Relaxed structures from a DFT study of the reaction NH3(g) → NH2* + H* (dissociative adsorption; NH2 goes to the Ga atom and H to the N atom) at two bonded surface atoms (bare Ga and bare N) on clean In0.25Ga0.75N(10-10)

They can include metastable forms and reference structures, such as a clean host or a free molecule. Learned potentials proposed many of the starting structures, and made any amorphous part.

A slab (Ga37H19In11N49), relaxed in r2SCAN+rVV10 with the first 48 atoms held:
116
Lattice="13.0684 0 0 0 10.614 0 0 0 22.5" pbc="T T F"
H 0 4.736 6
H 3.267 10.043 6
H 3.267 4.795 6.17
H 6.534 4.795 6.17
H 9.801 4.795 6.17
H 0 10.102 6.17
H 6.534 10.102 6.17
H 9.801 10.102 6.17
H 0 2.332 6.699
H 3.267 2.332 6.699
H 6.534 2.332 6.699
H 9.801 2.332 6.699
H 0 7.639 6.699
H 3.267 7.639 6.699
H 6.534 7.639 6.699
H 9.801 7.639 6.699
Ga 0 0 7.654
In 3.267 0 7.654
Ga 6.534 0 7.654
Ga 9.801 0 7.654
N 0 2.003 7.654
N 3.267 2.003 7.654
N 6.534 2.003 7.654
N 9.801 2.003 7.654
In 0 5.307 7.654
Ga 3.267 5.307 7.654
Ga 6.534 5.307 7.654
Ga 9.801 5.307 7.654
N 0 7.31 7.654
N 3.267 7.31 7.654
N 6.534 7.31 7.654
N 9.801 7.31 7.654
Ga 1.634 2.654 8.597
In 4.901 2.654 8.597
Ga 8.168 2.654 8.597
In 11.435 2.654 8.597
N 1.634 4.656 8.597
N 4.901 4.656 8.597
N 8.168 4.656 8.597
N 11.435 4.656 8.597
Ga 1.634 7.96 8.597
Ga 4.901 7.96 8.597
Ga 8.168 7.96 8.597
Ga 11.435 7.96 8.597
N 1.634 9.963 8.597
N 4.901 9.963 8.597
N 8.168 9.963 8.597
N 11.435 9.963 8.597
N 1.509 1.895 10.374
N 11.555 7.214 10.378
N 1.653 7.277 10.417
N 8.05 7.366 10.421
Ga 1.593 10.532 10.447
Ga 8.176 10.611 10.446
N 8.201 2.001 10.468
Ga 11.482 5.235 10.467
Ga 1.608 5.278 10.46
N 4.872 7.48 10.472
Ga 4.915 10.511 10.485
Ga 11.449 10.57 10.481
N 5.019 1.845 10.581
N 11.445 1.91 10.607
In 8.205 5.239 10.597
In 4.874 5.346 10.579
Ga 0.048 7.934 11.317
N 13.062 9.89 11.349
In 3.231 2.558 11.434
Ga 6.574 2.58 11.432
Ga 9.836 2.606 11.401
Ga 13.067 2.627 11.353
N 0.021 4.591 11.357
Ga 3.209 8.016 11.354
In 9.835 7.976 11.391
Ga 6.515 8.06 11.351
N 3.236 9.985 11.402
N 6.571 9.976 11.357
N 9.792 10.097 11.412
N 9.985 4.567 11.52
N 3.102 4.681 11.502
N 6.513 4.479 11.554
N 0.033 7.203 13.181
N 3.215 7.235 13.21
N 6.46 7.374 13.249
N 0.048 1.907 13.255
N 9.835 1.955 13.313
Ga 0.005 5.226 13.27
Ga 0.035 10.523 13.273
N 6.538 2.118 13.409
Ga 3.175 5.267 13.376
N 9.948 7.129 13.424
Ga 3.171 10.516 13.415
Ga 9.867 10.604 13.365
N 3.229 1.874 13.535
Ga 9.948 5.183 13.456
In 6.519 10.594 13.485
In 6.523 5.247 13.587
Ga 4.793 8.082 13.831
Ga 11.542 8.066 13.844
Ga 11.499 2.745 13.857
Ga 1.602 2.778 13.972
Ga 4.832 2.803 14.011
Ga 8.247 2.796 13.983
Ga 1.608 7.999 14.027
N 11.485 9.873 14.02
N 1.569 9.842 14.098
N 11.561 4.531 14.171
N 1.571 4.599 14.172
In 8.242 8.073 14.218
N 4.73 9.841 14.249
N 4.682 4.591 14.327
N 8.37 4.584 14.33
N 8.345 10.094 14.381
H 1.557 5.959 15.51
N 1.594 6.965 15.803
H 2.427 7.114 16.362
H 0.792 7.173 16.389

A slab (Ga37H19In11N49), relaxed in r2SCAN+rVV10 with the first 48 atoms held:
116
Lattice="13.0684 0 0 0 10.614 0 0 0 22.5" pbc="T T F"
H 0 4.736 6
H 3.267 10.043 6
H 3.267 4.795 6.17
H 6.534 4.795 6.17
H 9.801 4.795 6.17
H 0 10.102 6.17
H 6.534 10.102 6.17
H 9.801 10.102 6.17
H 0 2.332 6.699
H 3.267 2.332 6.699
H 6.534 2.332 6.699
H 9.801 2.332 6.699
H 0 7.639 6.699
H 3.267 7.639 6.699
H 6.534 7.639 6.699
H 9.801 7.639 6.699
Ga 0 0 7.654
In 3.267 0 7.654
Ga 6.534 0 7.654
Ga 9.801 0 7.654
N 0 2.003 7.654
N 3.267 2.003 7.654
N 6.534 2.003 7.654
N 9.801 2.003 7.654
In 0 5.307 7.654
Ga 3.267 5.307 7.654
Ga 6.534 5.307 7.654
Ga 9.801 5.307 7.654
N 0 7.31 7.654
N 3.267 7.31 7.654
N 6.534 7.31 7.654
N 9.801 7.31 7.654
Ga 1.634 2.654 8.597
In 4.901 2.654 8.597
Ga 8.168 2.654 8.597
In 11.435 2.654 8.597
N 1.634 4.656 8.597
N 4.901 4.656 8.597
N 8.168 4.656 8.597
N 11.435 4.656 8.597
Ga 1.634 7.96 8.597
Ga 4.901 7.96 8.597
Ga 8.168 7.96 8.597
Ga 11.435 7.96 8.597
N 1.634 9.963 8.597
N 4.901 9.963 8.597
N 8.168 9.963 8.597
N 11.435 9.963 8.597
Ga 8.178 0.003 10.441
N 1.523 1.902 10.381
N 11.547 7.21 10.378
N 1.651 7.278 10.421
N 8.05 7.364 10.424
Ga 1.595 10.544 10.446
N 8.196 2.002 10.466
Ga 11.482 5.226 10.47
Ga 1.609 5.27 10.469
N 4.877 7.473 10.468
Ga 4.917 10.521 10.476
Ga 11.444 10.574 10.48
N 5.018 1.847 10.579
N 11.446 1.91 10.604
In 8.203 5.235 10.598
In 4.872 5.336 10.581
Ga 0.032 7.935 11.29
Ga 3.226 8.008 11.329
N 13.063 9.889 11.349
N 6.568 9.965 11.341
Ga 0.002 2.63 11.35
Ga 9.833 2.602 11.397
N 0.017 4.594 11.361
Ga 6.513 8.048 11.354
In 9.831 7.976 11.398
N 3.243 9.974 11.401
N 9.79 10.096 11.415
In 3.251 2.585 11.464
Ga 6.563 2.583 11.452
N 9.982 4.564 11.517
N 3.105 4.704 11.517
N 6.513 4.484 11.551
N 0.032 1.9 13.248
N 0.026 7.196 13.189
N 3.226 7.232 13.231
N 9.833 1.95 13.309
Ga 0.014 5.21 13.301
N 6.437 7.374 13.259
Ga 0.008 10.538 13.268
N 6.542 2.119 13.396
Ga 3.185 5.238 13.43
N 9.952 7.127 13.429
Ga 3.184 10.541 13.379
In 6.541 10.599 13.434
Ga 9.859 10.601 13.372
N 3.219 1.871 13.52
Ga 9.94 5.179 13.453
In 6.484 5.221 13.591
Ga 1.609 8.056 13.806
Ga 11.491 2.743 13.854
Ga 4.791 8.1 13.869
Ga 11.537 8.064 13.872
Ga 1.596 2.765 13.955
Ga 8.241 2.798 13.959
N 11.48 9.872 14.029
N 1.569 4.573 14.15
N 1.573 9.847 14.071
Ga 4.835 2.724 14.233
N 11.548 4.526 14.166
In 8.232 8.053 14.219
N 8.356 4.587 14.317
N 4.738 9.876 14.28
N 4.677 4.564 14.364
N 8.336 10.077 14.386
H 4.808 0.639 15.65
N 4.928 1.627 15.97
H 5.802 1.7 16.482
H 4.174 1.864 16.607

A slab (Ga37H19In11N49), relaxed in r2SCAN+rVV10 with the first 48 atoms held:
116
Lattice="13.0684 0 0 0 10.614 0 0 0 22.5" pbc="T T F"
H 0 4.736 6
H 3.267 10.043 6
H 3.267 4.795 6.17
H 6.534 4.795 6.17
H 9.801 4.795 6.17
H 0 10.102 6.17
H 6.534 10.102 6.17
H 9.801 10.102 6.17
H 0 2.332 6.699
H 3.267 2.332 6.699
H 6.534 2.332 6.699
H 9.801 2.332 6.699
H 0 7.639 6.699
H 3.267 7.639 6.699
H 6.534 7.639 6.699
H 9.801 7.639 6.699
Ga 0 0 7.654
In 3.267 0 7.654
Ga 6.534 0 7.654
Ga 9.801 0 7.654
N 0 2.003 7.654
N 3.267 2.003 7.654
N 6.534 2.003 7.654
N 9.801 2.003 7.654
In 0 5.307 7.654
Ga 3.267 5.307 7.654
Ga 6.534 5.307 7.654
Ga 9.801 5.307 7.654
N 0 7.31 7.654
N 3.267 7.31 7.654
N 6.534 7.31 7.654
N 9.801 7.31 7.654
Ga 1.634 2.654 8.597
In 4.901 2.654 8.597
Ga 8.168 2.654 8.597
In 11.435 2.654 8.597
N 1.634 4.656 8.597
N 4.901 4.656 8.597
N 8.168 4.656 8.597
N 11.435 4.656 8.597
Ga 1.634 7.96 8.597
Ga 4.901 7.96 8.597
Ga 8.168 7.96 8.597
Ga 11.435 7.96 8.597
N 1.634 9.963 8.597
N 4.901 9.963 8.597
N 8.168 9.963 8.597
N 11.435 9.963 8.597
N 1.508 1.896 10.376
N 11.547 7.21 10.375
N 1.659 7.282 10.422
N 8.04 7.373 10.429
Ga 1.598 10.533 10.448
Ga 8.173 10.607 10.447
N 8.201 1.998 10.466
Ga 11.483 5.229 10.47
Ga 1.608 5.279 10.465
N 4.881 7.478 10.47
Ga 4.92 10.511 10.483
Ga 11.445 10.574 10.479
N 5.017 1.845 10.579
N 11.445 1.913 10.608
In 8.206 5.246 10.592
In 4.875 5.347 10.574
Ga 0.034 7.934 11.284
N 13.06 9.889 11.346
In 3.231 2.563 11.434
Ga 6.575 2.57 11.429
Ga 9.833 2.607 11.401
Ga 13.067 2.635 11.354
N 0.021 4.597 11.364
Ga 3.243 8.018 11.357
In 9.829 7.977 11.394
Ga 6.501 8.061 11.389
N 3.241 9.986 11.401
N 6.57 9.978 11.358
N 9.793 10.097 11.411
N 6.513 4.47 11.537
N 9.981 4.568 11.519
N 3.11 4.686 11.503
N 0.022 7.198 13.184
N 3.225 7.237 13.219
N 0.044 1.906 13.254
N 9.83 1.955 13.312
Ga 0.014 5.217 13.303
N 6.436 7.386 13.27
Ga 0.013 10.54 13.265
N 6.536 2.117 13.407
Ga 3.155 5.268 13.381
N 9.957 7.129 13.426
Ga 3.22 10.521 13.411
Ga 9.859 10.604 13.365
N 3.237 1.879 13.533
Ga 9.947 5.182 13.457
In 6.537 5.254 13.543
In 6.495 10.58 13.489
Ga 1.61 8.062 13.781
Ga 11.494 2.742 13.858
Ga 11.538 8.072 13.867
Ga 1.604 2.774 13.97
Ga 4.837 2.803 14.016
Ga 8.242 2.794 13.982
N 11.481 9.88 14.024
Ga 4.784 8.023 14.091
N 1.576 9.851 14.059
N 11.554 4.525 14.169
N 1.577 4.584 14.158
In 8.237 8.068 14.202
N 4.693 4.6 14.34
N 8.365 4.584 14.329
N 4.728 9.852 14.289
N 8.337 10.089 14.372
H 4.647 5.978 15.619
N 4.688 6.993 15.88
H 3.844 7.241 16.387
H 5.468 7.15 16.511
